Relaxed crystal structures

Fe5Ti3O12 (P1), relaxed in r2SCAN+U:
{"group": "P1", "cell": {"a": 5.096, "b": 8.816, "c": 5.576, "alpha": 123.13, "beta": 89.33, "gamma": 90.16}, "sites": [["Fe", "1a", 0, 0.1455, 0.4365], ["Fe", "1a", 0.0143, 0.3498, 0.068], ["Fe", "1a", -0.0038, 0.6475, 0.9374], ["Fe", "1a", 0.4965, 0.8591, 0.0767], ["Fe", "1a", 0.4904, 0.1448, 0.9439], ["Ti", "1a", -0.0058, 0.8575, 0.5644], ["Ti", "1a", 0.5018, 0.6468, 0.4482], ["Ti", "1a", 0.5075, 0.3509, 0.5704], ["O", "1a", 0.3036, 0.2628, 0.7488], ["O", "1a", 0.831, 0.4024, 0.758], ["O", "1a", 0.868, 0.0962, 0.7562], ["O", "1a", 0.7981, 0.7635, 0.7431], ["O", "1a", 0.3253, 0.8963, 0.7365], ["O", "1a", 0.3709, 0.5865, 0.7337], ["O", "1a", 0.6913, 0.7481, 0.2801], ["O", "1a", 0.1682, 0.5964, 0.269], ["O", "1a", 0.1377, 0.9001, 0.2574], ["O", "1a", 0.1918, 0.2559, 0.2667], ["O", "1a", 0.659, 0.1123, 0.2723], ["O", "1a", 0.6569, 0.4112, 0.2611]]}

Fe5Rh3O12 (P1), relaxed in r2SCAN+U:
{"group": "P1", "cell": {"a": 5.111, "b": 8.851, "c": 5.454, "alpha": 122.74, "beta": 89.97, "gamma": 90.02}, "sites": [["Fe", "1a", 0, 0.144, 0.432], ["Fe", "1a", 0.0034, 0.3516, 0.0553], ["Fe", "1a", -0.0028, 0.6329, 0.9069], ["Fe", "1a", 0.4973, 0.8512, 0.0541], ["Fe", "1a", 0.5032, 0.1387, 0.909], ["Rh", "1a", -0.001, 0.8412, 0.5131], ["Rh", "1a", 0.5003, 0.6512, 0.4548], ["Rh", "1a", 0.5016, 0.3348, 0.5155], ["O", "1a", 0.302, 0.2436, 0.737], ["O", "1a", 0.8502, 0.3963, 0.7364], ["O", "1a", 0.8474, 0.0963, 0.7371], ["O", "1a", 0.8077, 0.746, 0.7335], ["O", "1a", 0.3462, 0.8981, 0.7336], ["O", "1a", 0.3491, 0.5894, 0.7341], ["O", "1a", 0.6927, 0.7452, 0.2334], ["O", "1a", 0.1528, 0.5932, 0.2339], ["O", "1a", 0.1508, 0.9001, 0.2296], ["O", "1a", 0.1922, 0.242, 0.2342], ["O", "1a", 0.6574, 0.0886, 0.2332], ["O", "1a", 0.655, 0.3969, 0.2368]]}

CuFe2O4 (R3m), relaxed in r2SCAN+U:
{"group": "R3m", "cell": {"a": 5.948, "c": 14.495}, "sites": [["Cu", "3a", 0, 0, 0], ["Cu", "3a", 0, 0, 0.3754], ["Fe", "3a", 0, 0, 0.622], ["Fe", "9b", 0.1688, 0.8312, 0.831], ["O", "3a", 0, 0, 0.2376], ["O", "3a", 0, 0, 0.7539], ["O", "9b", 0.154, 0.846, 0.0846], ["O", "9b", 0.1737, 0.8263, 0.5771]]}
